Relaxed surfaces of Sc3Se4 (I4/mmm)

Miller indices refer to the conventional cell with roughly a = 5.4 Å, c = 10.7 Å. A slab's termination, or an adsorbate's site, needn't be the most stable one. Unless it was free, the lattice is the bulk crystal's, which may come from another functional.

A (100) slab (12 Sc and 16 Se atoms), relaxed in r2SCAN:
28
Lattice="5.4291 0 0 0 10.7064 0 0 0 23.0437" pbc="T T F"
Se 0 5.353 7.076
Se 0 0 7.397
Se 2.715 2.728 7.363
Se 2.715 7.979 7.363
Sc 0 2.611 7.603
Sc 0 8.096 7.603
Sc 2.715 5.353 7.694
Sc 0 0 10.075
Se 2.715 0 10.149
Sc 2.715 2.646 10.132
Sc 2.715 8.061 10.132
Se 0 2.719 10.183
Se 2.715 5.353 10.225
Se 0 7.988 10.183
Se 0 0 12.818
Se 2.715 2.635 12.861
Sc 0 2.708 12.912
Se 0 5.353 12.895
Sc 0 7.999 12.912
Se 2.715 8.072 12.861
Sc 2.715 5.353 12.969
Sc 0 0 15.35
Sc 2.715 2.743 15.441
Sc 2.715 7.964 15.441
Se 2.715 5.353 15.647
Se 0 2.626 15.681
Se 0 8.081 15.681
Se 2.715 0 15.968
